Relaxed structures: HgI2 on BiTeI

In the stack, the two sheets are strained by up to about 3% to share a cell.

The stack (Bi15Hg13I41Te15), relaxed in r2SCAN+rVV10:
84
Lattice="15.7109 0 0 -0.3019 15.708 0 0 0 25.0799" pbc="T T F"
Te 2.418 0.704 7
Te 13.917 1.754 7
Te 9.709 2.806 7.001
Te 5.501 3.848 6.997
Te 1.287 4.898 6.998
Te 12.79 5.95 6.998
Te 8.585 6.993 6.996
Te 4.371 8.043 6.998
Te 0.162 9.093 6.999
Te 11.667 10.136 6.999
Te 7.453 11.183 7.001
Te 3.245 12.232 7.003
Te 14.748 13.275 7.001
Te 10.534 14.321 7.002
Te 6.326 15.372 7.004
Bi 11.504 1.047 8.715
Bi 7.291 2.092 8.711
Bi 3.085 3.139 8.701
Bi 14.585 4.19 8.708
Bi 10.373 5.234 8.708
Bi 6.169 6.283 8.7
Bi 1.954 7.334 8.705
Bi 13.453 8.376 8.708
Bi 9.249 9.425 8.706
Bi 5.036 10.475 8.711
Bi 0.822 11.517 8.715
Bi 12.328 12.565 8.711
Bi 8.119 13.614 8.716
Bi 3.904 14.658 8.716
Bi -0.301 15.705 8.71
I 3.742 5.573 10.743
I 9.074 0.335 10.805
I 4.871 1.398 10.799
I 0.648 2.44 10.764
I 12.153 3.471 10.792
I 7.958 4.543 10.785
I 15.24 6.607 10.788
I 11.048 7.678 10.786
I 6.838 8.705 10.759
I 2.617 9.751 10.8
I 14.128 10.814 10.801
I 9.915 11.851 10.787
I 5.697 12.899 10.809
I 1.491 13.957 10.808
I 12.982 15.004 10.789
I 11.18 0.778 14.464
I 1.497 1.974 14.497
I 7.499 3.177 14.477
I 13.532 4.407 14.47
I 3.834 5.609 14.515
I 9.84 6.806 14.475
I 0.163 8.037 14.472
I 6.167 9.242 14.5
I 12.191 10.436 14.466
I 2.506 11.656 14.468
I 8.518 12.864 14.473
I 14.552 14.06 14.471
I 4.855 15.267 14.47
Hg 0.31 0.164 16.301
Hg 6.327 1.378 16.295
Hg 12.35 2.584 16.29
Hg 2.662 3.788 16.31
Hg 8.675 5.002 16.296
Hg 14.698 6.211 16.293
Hg 5.008 7.426 16.312
Hg 11.025 8.63 16.294
Hg 1.333 9.836 16.294
Hg 7.354 11.051 16.303
Hg 13.374 12.253 16.29
Hg 3.681 13.461 16.292
Hg 9.696 14.671 16.291
I 8.166 0.168 18.075
I 14.184 1.379 18.074
I 4.497 2.582 18.082
I 10.514 3.793 18.073
I 0.82 5.005 18.077
I 6.843 6.209 18.08
I 12.86 7.42 18.073
I 3.165 8.633 18.08
I 9.19 9.836 18.075
I 15.207 11.047 18.074
I 5.515 12.255 18.078
I 11.536 13.462 18.071
I 1.846 14.668 18.077
